Relaxed crystal structures

LiMg6MnO8 (P4/mmm), relaxed in r2SCAN:
{"group": "P4/mmm", "cell": {"a": 4.195, "c": 8.389}, "sites": [["Li", "1a", 0, 0, 0], ["Mg", "1c", 0.5, 0.5, 0], ["Mg", "1d", 0.5, 0.5, 0.5], ["Mg", "4i", 0, 0.5, 0.2386], ["Mn", "1b", 0, 0, 0.5], ["O", "2e", 0, 0.5, 0.5], ["O", "2f", 0, 0.5, 0], ["O", "2g", 0, 0, 0.2717], ["O", "2h", 0.5, 0.5, 0.2533]]}

Mg5Mn2O8 (Immm), relaxed in r2SCAN:
{"group": "Immm", "cell": {"a": 6.003, "b": 5.935, "c": 8.415}, "sites": [["Mn", "2a", 0, 0, 0], ["Mn", "2b", 0.5, 0, 0], ["Mg", "2d", 0, 0.5, 0], ["Mg", "8k", 0.25, 0.25, 0.25], ["O", "4j", 0.5, 0, 0.2539], ["O", "4i", 0, 0, 0.228], ["O", "8n", 0.2221, 0.2311, 0]]}

Li2MgMn3O6 (C2/m), relaxed in r2SCAN:
{"group": "C2/m", "cell": {"a": 5.105, "b": 9.238, "c": 5.064, "beta": 108.14}, "sites": [["Mn", "2a", 0, 0, 0], ["Mn", "4g", 0, 0.3253, 0], ["Mg", "2d", 0, 0.5, 0.5], ["Li", "4h", 0, 0.1447, 0.5], ["O", "4i", 0.7608, 0, 0.2327], ["O", "8j", 0.228, 0.1452, 0.2384]]}

MgMn4O8 (Cm), relaxed in r2SCAN:
{"group": "Cm", "cell": {"a": 10.201, "b": 5.683, "c": 4.826, "beta": 109.07}, "sites": [["Mn", "2a", 0, 0, 0.5], ["Mn", "4b", -0.0011, 0.2602, -0.0007], ["Mn", "2a", 0.7181, 0, 0.6526], ["Mg", "2a", 0.2774, 0, 0.3475], ["O", "4b", 0.1119, 0.2253, 0.3942], ["O", "4b", 0.8881, 0.228, 0.602], ["O", "2a", 0.1034, 0, 0.9076], ["O", "2a", 0.895, 0, 0.093], ["O", "2a", 0.6053, 0, 0.9291], ["O", "2a", 0.3928, 0, 0.0713]]}

Mg5Mn2O8 (Immm), relaxed in PBE+U:
{"group": "Immm", "cell": {"a": 6.093, "b": 6.013, "c": 8.555}, "sites": [["Mn", "2a", 0, 0, 0], ["Mn", "2b", 0.5, 0, 0], ["Mg", "2d", 0, 0.5, 0], ["Mg", "8k", 0.25, 0.25, 0.25], ["O", "4j", 0.5, 0, 0.2557], ["O", "4i", 0, 0, 0.2281], ["O", "8n", 0.2218, 0.2316, 0]]}

Mn5O8 (C2/m), relaxed in PBE+U:
{"group": "C2/m", "cell": {"a": 10.47, "b": 5.849, "c": 4.977, "beta": 108.76}, "sites": [["Mn", "2c", 0, 0, 0.5], ["Mn", "4g", 0, 0.2581, 0], ["Mn", "4i", 0.7186, 0, 0.6512], ["O", "8j", 0.1109, 0.2254, 0.3921], ["O", "4i", 0.1017, 0, 0.905], ["O", "4i", 0.6048, 0, 0.9306]]}
